Relaxed structures: Fm-3m LaS(100) on P63/mmc V2GaC(0001)

5 cells of LaS(100) on 12 of V2GaC(0001), with [001] along [11-20]; the film is strained by +3.2% and −0.7% in the plane and −0.3% along its normal. The learned potential PET-MAD placed the film on the substrate, for up to three pairs of terminations. DFT then relaxed up to 6 Å on each side of the interface, with the rest of the substrate held and the rest of the film rigid, and the same atoms of each slab alone.

The strained slab of Fm-3m LaS(100) alone (20 La and 20 S atoms), relaxed in r2SCAN+rVV10:
40
Lattice="5.8241 0 0 -2.912 15.1313 0 0 0 22.4" pbc="T T F"
S 2.916 2.894 6.705
S 0.004 5.92 6.705
S 2.916 8.947 6.705
S 0.004 11.973 6.705
S 2.916 14.999 6.705
La 0.004 2.894 6.957
La 2.916 5.92 6.957
La 0.004 8.946 6.957
La 2.916 11.973 6.957
La 0.004 14.999 6.957
La 2.916 2.893 9.722
La 0.004 5.92 9.722
La 2.916 8.946 9.722
La 0.004 11.972 9.722
La 2.916 14.998 9.722
S 0.005 2.894 9.755
S 2.917 5.92 9.755
S 0.005 8.946 9.755
S 2.917 11.973 9.755
S 0.005 14.999 9.755
S 2.915 2.89 12.648
S 0.003 5.917 12.648
S 2.915 8.943 12.648
S 0.003 11.969 12.648
S 2.915 14.996 12.648
La 0.006 2.894 12.655
La 2.918 5.92 12.655
La 0.006 8.946 12.655
La 2.918 11.973 12.655
La 0.006 14.999 12.655
La 2.914 2.89 15.437
La 0.002 5.916 15.437
La 2.914 8.942 15.437
La 0.002 11.969 15.437
La 2.915 14.995 15.437
S 0.003 2.889 15.688
S 2.916 5.915 15.688
S 0.004 8.942 15.688
S 2.915 11.968 15.688
S 0.004 14.994 15.688

The interface (24 C, 24 Ga, 20 La, 20 S and 48 V atoms), relaxed in r2SCAN+rVV10:
136
Lattice="5.8241 0 0 -2.912 15.1313 0 0 0 35.84" pbc="T T F"
V -0.001 1.68 6.516
V 2.911 1.68 6.516
V 1.455 4.202 6.516
V 4.367 4.202 6.516
V -0.001 6.724 6.516
V 2.911 6.724 6.516
V -1.457 9.246 6.516
V 1.455 9.246 6.516
V -0.001 11.768 6.516
V 2.911 11.768 6.516
V -1.457 14.29 6.516
V 1.455 14.29 6.516
C 0.001 0 7.558
C 2.913 0 7.558
C 1.457 2.522 7.558
C 4.369 2.522 7.558
C 0.001 5.044 7.558
C 2.913 5.044 7.558
C -1.455 7.565 7.558
C 1.457 7.565 7.558
C 0.001 10.087 7.558
C 2.913 10.087 7.558
C -1.455 12.609 7.558
C 1.457 12.609 7.558
V 1.458 0.841 8.659
V 4.37 0.841 8.659
V 0.002 3.362 8.659
V 2.914 3.362 8.659
V 1.458 5.884 8.659
V 4.37 5.884 8.659
V 0.002 8.406 8.659
V 2.914 8.406 8.659
V -1.454 10.928 8.659
V 1.458 10.928 8.659
V 0.002 13.45 8.659
V 2.914 13.45 8.659
Ga 0 1.681 10.758
Ga 2.912 1.681 10.758
Ga 1.456 4.203 10.758
Ga 4.368 4.203 10.758
Ga 0 6.725 10.758
Ga 2.912 6.725 10.758
Ga -1.456 9.247 10.758
Ga 1.456 9.247 10.758
Ga 0 11.769 10.758
Ga 2.912 11.769 10.758
Ga -1.456 14.291 10.758
Ga 1.456 14.291 10.758
V 1.463 0.87 12.823
V 4.374 0.868 12.821
V -1.45 10.91 12.82
V 1.463 10.91 12.824
V 0.005 13.457 12.793
V 2.917 13.455 12.791
V -0.001 3.38 12.865
V 2.91 3.379 12.87
V 1.455 5.885 12.886
V 4.368 5.885 12.883
V -0.001 8.391 12.868
V 2.906 8.393 12.869
C 2.906 0.008 13.902
C 5.818 0.013 13.901
C -0.017 10.081 13.937
C 2.894 10.089 13.946
C -1.431 12.608 13.877
C 1.482 12.61 13.883
C 1.47 2.522 13.976
C 4.382 2.529 13.973
C 2.891 5.047 14.012
C -0.021 5.052 14.009
C -1.439 7.571 13.994
C 1.473 7.575 14.004
V 0.039 11.782 14.968
V 2.961 11.791 14.979
V -1.481 14.281 14.961
V 1.436 14.281 14.959
V 0.027 1.663 15.05
V 2.954 1.656 15.06
V 1.411 4.191 15.099
V 4.336 4.197 15.102
V 0.029 6.744 15.106
V 2.95 6.742 15.098
V -1.49 9.272 15.055
V 1.415 9.288 15.073
Ga -0.123 13.422 17.017
Ga 1.64 0.608 17.118
Ga -1.206 11.02 17.133
Ga 2.832 13.457 17.088
Ga 4.56 0.614 17.223
Ga 1.682 11.06 17.191
Ga -0.464 3.122 17.327
Ga 2.462 3.079 17.269
Ga 1.879 5.711 17.269
Ga -1.038 5.768 17.309
Ga -0.372 8.441 17.284
Ga 2.536 8.367 17.282
La 0.613 1.282 19.914
La 3.64 4.243 19.936
La 0.709 7.15 19.927
La 3.6 10.08 19.873
La 0.775 13.194 19.909
S 3.541 1.132 20.49
S 0.725 4.202 20.53
S 3.622 7.173 20.528
S 0.694 10.196 20.493
S -2.155 13.227 20.459
S 0.696 1.142 23.173
S 3.618 4.168 23.183
S 0.708 7.196 23.185
S 3.617 10.22 23.172
S 0.71 13.244 23.163
La 3.608 1.141 23.288
La 0.705 4.17 23.311
La 3.619 7.197 23.311
La 0.705 10.218 23.295
La -2.202 13.244 23.278
La 0.705 1.142 26.204
S 3.615 1.139 26.197
S 0.702 4.165 26.197
La 3.618 4.168 26.204
La 0.706 7.194 26.204
S 3.615 7.191 26.197
S 0.702 10.217 26.197
La 3.618 10.221 26.204
S -2.21 13.244 26.197
La 0.706 13.247 26.204
La 3.614 1.138 28.986
La 0.702 4.164 28.986
La 3.614 7.19 28.986
La 0.702 10.217 28.986
La -2.21 13.243 28.986
S 0.703 1.137 29.237
S 3.615 4.163 29.237
S 0.703 7.19 29.237
S 3.615 10.216 29.237
S 0.703 13.242 29.237
